Relaxed structures: Fd-3m ScNi2(100) on R-3m KLaO2(10-14)

5 cells of ScNi2(100) on 4 of KLaO2(10-14), with [031] along [4-40-1]; the film is strained by −1.8% and −3.1% in the plane and +2.7% along its normal. The learned potential PET-MAD placed the film on the substrate, for up to three pairs of terminations. DFT then relaxed up to 6 Å on each side of the interface, with the rest of the substrate held and the rest of the film rigid, and the same atoms of each slab alone.

The strained slab of Fd-3m ScNi2(100) alone (70 Ni and 35 Sc atoms), relaxed in r2SCAN+rVV10:
105
Lattice="7.4066 7.5034 0 -7.4066 7.5034 0 0 0 25.6" pbc="T T F"
Ni 2.735 3.748 7.224
Ni 0.48 4.503 7.223
Ni -1.709 5.249 7.224
Ni -3.964 6.004 7.223
Ni -6.153 6.749 7.224
Ni 6.405 7.504 7.223
Ni 4.216 8.25 7.224
Ni 1.961 9.005 7.223
Ni -0.228 9.751 7.224
Ni -2.483 10.506 7.223
Sc -1.356 2.625 7.736
Sc 4.569 5.626 7.736
Sc 0.125 7.127 7.736
Sc -4.319 8.628 7.736
Sc 1.607 11.629 7.736
Ni 0.493 0.748 8.852
Ni 1.237 3.002 8.852
Ni -3.207 4.502 8.852
Ni 1.974 5.25 8.852
Ni -2.47 6.751 8.852
Ni 2.719 7.504 8.852
Ni -1.725 9.004 8.852
Ni 3.456 9.752 8.852
Ni -0.988 11.253 8.852
Ni -0.244 13.507 8.852
Sc -0.616 4.876 9.63
Sc -5.06 6.377 9.63
Sc 5.309 7.878 9.63
Sc 0.865 9.378 9.63
Sc -3.578 10.879 9.63
Ni -0.239 2.248 10.554
Ni -2.474 3.002 10.553
Ni 3.451 6.003 10.553
Ni 1.242 6.751 10.554
Ni -0.993 7.504 10.553
Ni -3.202 8.251 10.554
Ni -5.437 9.005 10.553
Ni 2.724 11.253 10.554
Ni 0.489 12.006 10.553
Ni -1.72 12.753 10.554
Sc 1.606 4.126 11.45
Sc -2.838 5.627 11.45
Sc 3.087 8.628 11.45
Sc -1.357 10.129 11.45
Sc 0.125 14.631 11.45
Ni -0.986 3.749 12.298
Ni 4.198 4.503 12.299
Ni -0.246 6.004 12.299
Ni 4.939 6.751 12.298
Ni -4.69 7.505 12.299
Ni 0.495 8.251 12.298
Ni 5.679 9.005 12.299
Ni -3.949 9.752 12.298
Ni 1.235 10.506 12.299
Ni 1.976 12.753 12.298
Sc 0.865 1.875 13.162
Sc 2.346 6.377 13.162
Sc -2.098 7.878 13.162
Sc 3.828 10.879 13.162
Sc -0.616 12.38 13.162
Ni 2.711 3.752 14.056
Ni 0.5 4.501 14.056
Ni -1.733 5.252 14.056
Ni -3.944 6.002 14.056
Ni -6.176 6.753 14.056
Ni 6.425 7.503 14.056
Ni 4.193 8.254 14.056
Ni 1.981 9.003 14.056
Ni -0.251 9.754 14.056
Ni -2.463 10.504 14.056
Sc -1.356 2.626 14.886
Sc 4.57 5.628 14.886
Sc 0.126 7.128 14.886
Sc -4.318 8.629 14.886
Sc 1.607 11.63 14.886
Ni 0.498 0.746 15.833
Ni 1.231 3.002 15.834
Ni -3.213 4.503 15.834
Ni 1.979 5.248 15.833
Ni -2.464 6.749 15.833
Ni 2.712 7.504 15.834
Ni -1.731 9.005 15.834
Ni 3.461 9.75 15.833
Ni -0.983 11.251 15.833
Ni -0.25 13.507 15.834
Sc -0.613 4.875 16.56
Sc -5.056 6.376 16.56
Sc 5.313 7.876 16.56
Sc 0.869 9.377 16.56
Sc -3.575 10.878 16.56
Ni -0.285 2.253 17.516
Ni -2.425 2.999 17.511
Ni 3.5 6.001 17.511
Ni 1.196 6.755 17.516
Ni -0.944 7.502 17.511
Ni -3.248 8.255 17.516
Ni -5.388 9.002 17.511
Ni 2.677 11.257 17.516
Ni 0.537 12.004 17.511
Ni -1.767 12.757 17.516
Sc 1.61 4.124 18.352
Sc -2.834 5.625 18.352
Sc 3.091 8.626 18.352
Sc -1.353 10.127 18.352
Sc 0.129 14.629 18.352
